Relaxed surfaces of In2Se5 (C2/m)

Miller indices refer to the conventional cell with roughly a = 13.6 Å, b = 4.0 Å, c = 9.8 Å, beta = 124.7°. A slab's termination, or an adsorbate's site, needn't be the most stable one. Unless it was free, the lattice is the bulk crystal's, which may come from another functional.

A (20-1) slab (4 In and 10 Se atoms), relaxed in r2SCAN+rVV10 with the first 6 atoms held:
14
Lattice="3.9345 0 0 1.9673 7.7422 0 0 0 24.2088" pbc="T T F"
In 1.967 5.922 10
Se 3.935 4.283 10.596
Se 3.935 0.586 10.778
Se 1.967 2.448 13.431
Se 3.935 6.493 13.613
In 1.967 4.854 14.209
Se 3.935 1.453 7.177
Se 1.967 5.485 7.35
In 3.935 3.86 7.945
Se 1.967 1.02 8.983
Se 3.935 2.014 15.226
In 3.935 6.917 16.264
Se 1.967 5.291 16.859
Se 1.967 1.581 17.032
